Relaxed structures from a DFT study of cyclo[CH(SiH2)CHCHCHCH] adsorbed on Si-terminated IrSi(011) (axes b < a < c)

They can include metastable forms and reference structures, such as a clean host or a free molecule. Learned potentials proposed many of the starting structures, and made any amorphous part.

A slab (C5H7Ir48Si49), relaxed in rev-vdW-DF2 with the first 48 atoms held:
109
Lattice="13.176 0 0 -5.5698 11.9409 0 0 0 25" pbc="T T F"
Si 6.923 2.416 6
Si -0.296 2.818 6
Si 2.237 5.401 6
Si 8.194 5.803 6
Si -2.449 8.386 6
Si 3.507 8.788 6
Si 6.04 11.371 6
Si -1.179 11.774 6
Ir 0.398 0.6 6.788
Ir 4.62 2.107 6.788
Ir 8.888 3.585 6.788
Ir -0.066 5.092 6.788
Ir 4.201 6.571 6.788
Ir 8.423 8.078 6.788
Ir -0.485 9.556 6.788
Ir 3.737 11.063 6.788
Ir 6.696 0.194 7.05
Ir 10.963 1.672 7.05
Ir 2.009 3.179 7.05
Ir 6.277 4.657 7.05
Ir -2.677 6.164 7.05
Ir 1.59 7.643 7.05
Ir 5.812 9.15 7.05
Ir -3.096 10.628 7.05
Si 2.703 0.961 7.837
Si 8.66 1.364 7.837
Si 11.193 3.947 7.837
Si 3.973 4.349 7.837
Si 6.506 6.932 7.837
Si -0.713 7.334 7.837
Si 1.82 9.917 7.837
Si 7.777 10.319 7.837
Si 12.434 0.724 8.916
Si 5.215 1.126 8.916
Si 7.747 3.709 8.916
Si 0.528 4.111 8.916
Si 3.061 6.694 8.916
Si 9.018 7.096 8.916
Si -1.625 9.68 8.916
Si 4.331 10.082 8.916
Ir 10.131 0.415 9.704
Ir 1.222 1.894 9.704
Ir 5.444 3.401 9.704
Ir 9.712 4.879 9.704
Ir 0.758 6.386 9.704
Ir 5.025 7.864 9.704
Ir -3.929 9.371 9.704
Ir 0.339 10.849 9.704
Ir 7.521 1.487 9.901
Ir 11.785 2.973 9.916
Ir 2.84 4.495 9.917
Ir 7.114 5.967 9.909
Ir -1.849 7.473 9.909
Ir 2.431 8.945 9.904
Ir 6.638 10.455 9.906
Ir -2.261 11.929 9.914
Si 3.515 2.27 10.727
Si -1.172 5.25 10.727
Si 4.794 5.681 10.707
Si 7.298 8.249 10.728
Si 0.133 8.623 10.73
Si 2.643 11.216 10.731
Si -4.556 11.602 10.742
Si 9.458 2.641 10.817
Si 8.633 5.082 11.828
Si 0.092 2.103 11.875
Si 6.145 2.442 11.861
Si 1.441 5.449 11.864
Si 3.943 8.027 11.92
Si -3.225 8.465 11.877
Si -0.782 11.064 11.875
Si 5.254 11.422 11.88
Ir 2.154 3.208 12.538
Ir 6.323 4.772 12.471
Ir 1.598 7.801 12.55
Ir 6.867 0.262 12.56
Ir 10.953 1.836 12.606
Ir -2.517 6.238 12.575
Ir 5.966 9.194 12.587
Ir -3.092 10.787 12.601
Ir 8.013 7.265 12.738
Ir 4.204 1.306 12.752
Ir -0.475 4.305 12.787
Ir 3.645 5.766 12.794
Ir -0.998 8.835 12.801
Ir 3.318 10.252 12.791
Ir 7.476 11.812 12.795
Ir 8.375 2.897 13.081
Si 9.107 0.592 13.428
Si 1.857 1.038 13.417
Si 10.414 4.041 13.435
Si -0.267 6.596 13.398
Si 8.2 9.55 13.405
Si 0.987 9.991 13.409
Si 4.432 3.554 13.563
Si 5.731 6.963 13.566
Si 7.188 4.561 14.664
H 7.688 2.988 14.839
C 3.759 6.365 15.118
C 3.3 5.057 15.214
H 8.302 5.428 15.174
H 3.11 7.241 15.167
H 2.248 4.771 15.253
C 4.438 4.089 15.416
C 5.252 6.456 15.372
C 5.665 4.978 15.748
H 4.24 3.288 16.14
H 5.526 7.188 16.145
H 5.897 4.933 16.825

A slab (C5H7Ir48Si49), relaxed in rev-vdW-DF2 with the first 48 atoms held:
109
Lattice="13.176 0 0 -5.5698 11.9409 0 0 0 25" pbc="T T F"
Si 6.923 2.416 6
Si -0.296 2.818 6
Si 2.237 5.401 6
Si 8.194 5.803 6
Si -2.449 8.386 6
Si 3.507 8.788 6
Si 6.04 11.371 6
Si -1.179 11.774 6
Ir 0.398 0.6 6.788
Ir 4.62 2.107 6.788
Ir 8.888 3.585 6.788
Ir -0.066 5.092 6.788
Ir 4.201 6.571 6.788
Ir 8.423 8.078 6.788
Ir -0.485 9.556 6.788
Ir 3.737 11.063 6.788
Ir 6.696 0.194 7.05
Ir 10.963 1.672 7.05
Ir 2.009 3.179 7.05
Ir 6.277 4.657 7.05
Ir -2.677 6.164 7.05
Ir 1.59 7.643 7.05
Ir 5.812 9.15 7.05
Ir -3.096 10.628 7.05
Si 2.703 0.961 7.837
Si 8.66 1.364 7.837
Si 11.193 3.947 7.837
Si 3.973 4.349 7.837
Si 6.506 6.932 7.837
Si -0.713 7.334 7.837
Si 1.82 9.917 7.837
Si 7.777 10.319 7.837
Si 12.434 0.724 8.916
Si 5.215 1.126 8.916
Si 7.747 3.709 8.916
Si 0.528 4.111 8.916
Si 3.061 6.694 8.916
Si 9.018 7.096 8.916
Si -1.625 9.68 8.916
Si 4.331 10.082 8.916
Ir 10.131 0.415 9.704
Ir 1.222 1.894 9.704
Ir 5.444 3.401 9.704
Ir 9.712 4.879 9.704
Ir 0.758 6.386 9.704
Ir 5.025 7.864 9.704
Ir -3.929 9.371 9.704
Ir 0.339 10.849 9.704
Ir 7.531 1.515 9.933
Ir -1.377 2.978 9.932
Ir 2.833 4.485 9.904
Ir 7.115 5.955 9.897
Ir -1.853 7.471 9.901
Ir 2.423 8.945 9.914
Ir 6.64 10.454 9.908
Ir -2.264 11.93 9.915
Si 3.508 2.268 10.727
Si 9.498 2.683 10.72
Si -1.192 5.267 10.721
Si 4.808 5.642 10.719
Si 7.324 8.23 10.717
Si 0.129 8.617 10.742
Si 2.626 11.223 10.742
Si -4.564 11.599 10.746
Si 0.114 2.092 11.836
Si 6.1 2.436 11.86
Si 8.614 5.026 11.908
Si 1.443 5.466 11.879
Si 3.883 8.078 11.878
Si -3.244 8.423 11.876
Si -0.794 11.048 11.882
Si 5.213 11.405 11.874
Ir 6.256 4.796 12.512
Ir 5.961 9.198 12.541
Ir 6.821 0.208 12.553
Ir 11 1.77 12.566
Ir 2.15 3.24 12.568
Ir -2.541 6.2 12.563
Ir 1.581 7.792 12.595
Ir -3.108 10.767 12.585
Ir -0.498 4.275 12.73
Ir 4.183 1.307 12.782
Ir 8.296 2.768 12.779
Ir 3.67 5.839 12.789
Ir 7.99 7.249 12.766
Ir -1.022 8.812 12.794
Ir 3.302 10.262 12.778
Ir 7.481 11.796 12.839
Si 1.864 1.026 13.408
Si 4.394 3.598 13.398
Si -0.306 6.554 13.403
Si 5.658 6.99 13.385
Si 8.204 9.531 13.399
Si 0.956 9.979 13.43
Si 9.09 0.573 13.622
Si 10.401 3.979 13.568
Si 11.739 1.503 14.844
C 8.331 3.473 15.025
H 7.673 4.344 15.04
C 7.871 2.161 15.142
H 6.817 1.879 15.173
H 11.991 0.078 15.305
H -0.242 2.317 15.256
C 9.808 3.577 15.355
C 8.998 1.21 15.451
C 10.205 2.129 15.8
H 10.04 4.344 16.108
H 8.764 0.447 16.205
H 10.385 2.119 16.889

A slab (C5H7Ir48Si49), relaxed in rev-vdW-DF2 with the first 48 atoms held:
109
Lattice="13.176 0 0 -5.5698 11.9409 0 0 0 25" pbc="T T F"
Si 6.923 2.416 6
Si -0.296 2.818 6
Si 2.237 5.401 6
Si 8.194 5.803 6
Si -2.449 8.386 6
Si 3.507 8.788 6
Si 6.04 11.371 6
Si -1.179 11.774 6
Ir 0.398 0.6 6.788
Ir 4.62 2.107 6.788
Ir 8.888 3.585 6.788
Ir -0.066 5.092 6.788
Ir 4.201 6.571 6.788
Ir 8.423 8.078 6.788
Ir -0.485 9.556 6.788
Ir 3.737 11.063 6.788
Ir 6.696 0.194 7.05
Ir 10.963 1.672 7.05
Ir 2.009 3.179 7.05
Ir 6.277 4.657 7.05
Ir -2.677 6.164 7.05
Ir 1.59 7.643 7.05
Ir 5.812 9.15 7.05
Ir -3.096 10.628 7.05
Si 2.703 0.961 7.837
Si 8.66 1.364 7.837
Si 11.193 3.947 7.837
Si 3.973 4.349 7.837
Si 6.506 6.932 7.837
Si -0.713 7.334 7.837
Si 1.82 9.917 7.837
Si 7.777 10.319 7.837
Si 12.434 0.724 8.916
Si 5.215 1.126 8.916
Si 7.747 3.709 8.916
Si 0.528 4.111 8.916
Si 3.061 6.694 8.916
Si 9.018 7.096 8.916
Si -1.625 9.68 8.916
Si 4.331 10.082 8.916
Ir 10.131 0.415 9.704
Ir 1.222 1.894 9.704
Ir 5.444 3.401 9.704
Ir 9.712 4.879 9.704
Ir 0.758 6.386 9.704
Ir 5.025 7.864 9.704
Ir -3.929 9.371 9.704
Ir 0.339 10.849 9.704
Ir 7.519 1.499 9.919
Ir -1.38 2.98 9.912
Ir 2.831 4.481 9.91
Ir 7.112 5.96 9.897
Ir -1.854 7.455 9.896
Ir 2.426 8.953 9.92
Ir 6.639 10.453 9.914
Ir -2.255 11.939 9.913
Si 3.502 2.279 10.746
Si 9.477 2.688 10.705
Si 4.804 5.644 10.718
Si 7.319 8.233 10.726
Si 0.12 8.618 10.731
Si -4.553 11.604 10.714
Si -1.149 5.227 10.792
Si 2.625 11.226 10.765
Si 0.125 2.152 11.816
Si 6.117 2.449 11.861
Si 8.595 5.062 11.868
Si 1.398 5.426 11.909
Si 3.887 8.096 11.882
Si -3.239 8.436 11.862
Si -0.76 11.073 11.887
Si 5.221 11.406 11.872
Ir 10.997 1.776 12.499
Ir 6.264 4.812 12.514
Ir -2.519 6.229 12.541
Ir 6.857 0.238 12.6
Ir 2.156 3.252 12.632
Ir 1.571 7.774 12.572
Ir 5.968 9.21 12.572
Ir -3.088 10.775 12.558
Ir 4.205 1.32 12.795
Ir 8.325 2.796 12.767
Ir 3.664 5.849 12.778
Ir 7.998 7.269 12.775
Ir -1.012 8.83 12.796
Ir 3.319 10.28 12.812
Ir 7.5 11.815 12.781
Ir -0.543 4.24 13.038
Si 1.879 1.022 13.369
Si 4.411 3.616 13.406
Si -0.322 6.59 13.436
Si 5.652 6.998 13.385
Si 8.215 9.562 13.394
Si 0.977 9.978 13.423
Si 9.162 0.612 13.643
Si 10.253 4.118 13.572
Si 11.879 2.081 14.656
H -0.417 3.531 14.694
H 7.504 4.232 15.149
C 8.255 3.44 15.161
H 6.955 1.685 15.321
C 7.964 2.099 15.306
H -0.235 1.309 15.386
C 9.727 3.714 15.367
C 9.207 1.268 15.483
C 10.33 2.326 15.759
H 9.947 4.506 16.099
H 9.128 0.489 16.253
H 10.591 2.316 16.831

A slab (C5H7Ir48Si49), relaxed in rev-vdW-DF2 with the first 48 atoms held:
109
Lattice="13.176 0 0 -5.5698 11.9409 0 0 0 25" pbc="T T F"
Si 6.923 2.416 6
Si -0.296 2.818 6
Si 2.237 5.401 6
Si 8.194 5.803 6
Si -2.449 8.386 6
Si 3.507 8.788 6
Si 6.04 11.371 6
Si -1.179 11.774 6
Ir 0.398 0.6 6.788
Ir 4.62 2.107 6.788
Ir 8.888 3.585 6.788
Ir -0.066 5.092 6.788
Ir 4.201 6.571 6.788
Ir 8.423 8.078 6.788
Ir -0.485 9.556 6.788
Ir 3.737 11.063 6.788
Ir 6.696 0.194 7.05
Ir 10.963 1.672 7.05
Ir 2.009 3.179 7.05
Ir 6.277 4.657 7.05
Ir -2.677 6.164 7.05
Ir 1.59 7.643 7.05
Ir 5.812 9.15 7.05
Ir -3.096 10.628 7.05
Si 2.703 0.961 7.837
Si 8.66 1.364 7.837
Si 11.193 3.947 7.837
Si 3.973 4.349 7.837
Si 6.506 6.932 7.837
Si -0.713 7.334 7.837
Si 1.82 9.917 7.837
Si 7.777 10.319 7.837
Si 12.434 0.724 8.916
Si 5.215 1.126 8.916
Si 7.747 3.709 8.916
Si 0.528 4.111 8.916
Si 3.061 6.694 8.916
Si 9.018 7.096 8.916
Si -1.625 9.68 8.916
Si 4.331 10.082 8.916
Ir 10.131 0.415 9.704
Ir 1.222 1.894 9.704
Ir 5.444 3.401 9.704
Ir 9.712 4.879 9.704
Ir 0.758 6.386 9.704
Ir 5.025 7.864 9.704
Ir -3.929 9.371 9.704
Ir 0.339 10.849 9.704
Ir 7.517 1.496 9.909
Ir -1.381 2.969 9.903
Ir 2.83 4.473 9.901
Ir -1.856 7.468 9.906
Ir 2.43 8.944 9.902
Ir 6.629 10.464 9.94
Ir -2.251 11.931 9.892
Ir 7.129 5.985 10.017
Si 3.513 2.266 10.727
Si 9.499 2.634 10.724
Si -1.17 5.243 10.727
Si 4.815 5.629 10.704
Si 7.285 8.293 10.747
Si 0.128 8.618 10.708
Si 2.623 11.217 10.735
Si -4.533 11.607 10.675
Si 0.087 2.11 11.872
Si 6.123 2.454 11.884
Si 8.57 5.018 11.867
Si 1.414 5.414 11.863
Si 3.924 8.052 11.885
Si -3.313 8.398 11.908
Si -0.776 11.045 11.864
Si 5.204 11.385 11.866
Ir 10.959 1.786 12.547
Ir -2.543 6.183 12.54
Ir 1.587 7.762 12.518
Ir -3.092 10.76 12.477
Ir 6.829 0.228 12.583
Ir 2.13 3.203 12.573
Ir 3.647 5.774 12.71
Ir 7.933 7.149 12.732
Ir 5.949 9.202 12.662
Ir 7.45 11.776 12.674
Ir 4.165 1.277 12.767
Ir 8.377 2.796 12.802
Ir -0.505 4.282 12.797
Ir 6.31 4.728 12.788
Ir -1.035 8.793 12.756
Ir 3.283 10.233 12.791
Si 9.087 0.567 13.42
Si 1.818 0.968 13.386
Si 4.361 3.546 13.387
Si 10.356 3.972 13.392
Si -0.295 6.574 13.386
Si 0.942 9.944 13.398
Si 5.547 6.96 13.502
Si 8.227 9.629 13.468
C 8.142 7.48 14.912
C 6.229 8.921 14.91
Si 6.957 4.845 15.115
C 7.758 8.944 15.129
H 9.176 7.23 15.181
C 5.786 7.484 15.283
H 8.3 4.254 15.449
H 5.666 9.743 15.365
C 7.054 6.688 15.657
H 5.987 4.146 16.03
H 4.937 7.405 15.973
H 8.07 9.373 16.096
H 7.264 6.743 16.748

A slab (C5H7Ir48Si49), relaxed in rev-vdW-DF2 with the first 48 atoms held:
109
Lattice="13.176 0 0 -5.5698 11.9409 0 0 0 25" pbc="T T F"
Si 6.923 2.416 6
Si -0.296 2.818 6
Si 2.237 5.401 6
Si 8.194 5.803 6
Si -2.449 8.386 6
Si 3.507 8.788 6
Si 6.04 11.371 6
Si -1.179 11.774 6
Ir 0.398 0.6 6.788
Ir 4.62 2.107 6.788
Ir 8.888 3.585 6.788
Ir -0.066 5.092 6.788
Ir 4.201 6.571 6.788
Ir 8.423 8.078 6.788
Ir -0.485 9.556 6.788
Ir 3.737 11.063 6.788
Ir 6.696 0.194 7.05
Ir 10.963 1.672 7.05
Ir 2.009 3.179 7.05
Ir 6.277 4.657 7.05
Ir -2.677 6.164 7.05
Ir 1.59 7.643 7.05
Ir 5.812 9.15 7.05
Ir -3.096 10.628 7.05
Si 2.703 0.961 7.837
Si 8.66 1.364 7.837
Si 11.193 3.947 7.837
Si 3.973 4.349 7.837
Si 6.506 6.932 7.837
Si -0.713 7.334 7.837
Si 1.82 9.917 7.837
Si 7.777 10.319 7.837
Si 12.434 0.724 8.916
Si 5.215 1.126 8.916
Si 7.747 3.709 8.916
Si 0.528 4.111 8.916
Si 3.061 6.694 8.916
Si 9.018 7.096 8.916
Si -1.625 9.68 8.916
Si 4.331 10.082 8.916
Ir 10.131 0.415 9.704
Ir 1.222 1.894 9.704
Ir 5.444 3.401 9.704
Ir 9.712 4.879 9.704
Ir 0.758 6.386 9.704
Ir 5.025 7.864 9.704
Ir -3.929 9.371 9.704
Ir 0.339 10.849 9.704
Ir 7.52 1.49 9.902
Ir 11.783 2.972 9.918
Ir 7.128 5.968 9.917
Ir -1.85 7.471 9.912
Ir 2.425 8.943 9.909
Ir 6.641 10.46 9.915
Ir -2.263 11.93 9.911
Ir 2.855 4.524 9.965
Si 3.518 2.265 10.727
Si -1.186 5.25 10.732
Si 4.857 5.652 10.659
Si 7.311 8.253 10.728
Si 0.127 8.621 10.732
Si 2.635 11.22 10.73
Si -4.552 11.602 10.742
Si 9.459 2.645 10.809
Si 8.621 5.084 11.842
Si 0.058 2.088 11.878
Si 6.117 2.447 11.87
Si 1.382 5.426 11.863
Si 3.883 8.053 11.882
Si -3.242 8.451 11.879
Si -0.792 11.052 11.874
Si 5.232 11.416 11.873
Ir 2.119 3.183 12.518
Ir 6.321 4.768 12.54
Ir 6.844 0.255 12.555
Ir 10.931 1.822 12.608
Ir -2.54 6.228 12.593
Ir 1.581 7.779 12.56
Ir 5.933 9.185 12.582
Ir -3.103 10.782 12.588
Ir 3.595 5.702 12.695
Ir 4.188 1.297 12.76
Ir -0.51 4.29 12.792
Ir 7.995 7.282 12.759
Ir -1.013 8.822 12.796
Ir 3.292 10.249 12.795
Ir 7.454 11.789 12.785
Ir 8.352 2.865 13.067
Si 9.096 0.574 13.432
Si 1.831 1.023 13.417
Si 10.385 4.024 13.443
Si -0.292 6.582 13.417
Si 5.656 6.954 13.37
Si 8.191 9.553 13.409
Si 0.967 9.976 13.41
Si 4.353 3.544 13.566
Si 7.196 4.416 14.688
H 7.69 2.824 14.801
C 3.657 5.619 14.916
H 2.584 5.721 15.127
C 4.322 4.281 15.338
H 8.276 5.255 15.3
C 4.531 6.68 15.448
H 4.233 7.731 15.494
C 5.697 4.672 15.93
H 3.696 3.713 16.044
C 5.646 6.149 16.059
H 6.438 6.744 16.519
H 5.962 4.164 16.872
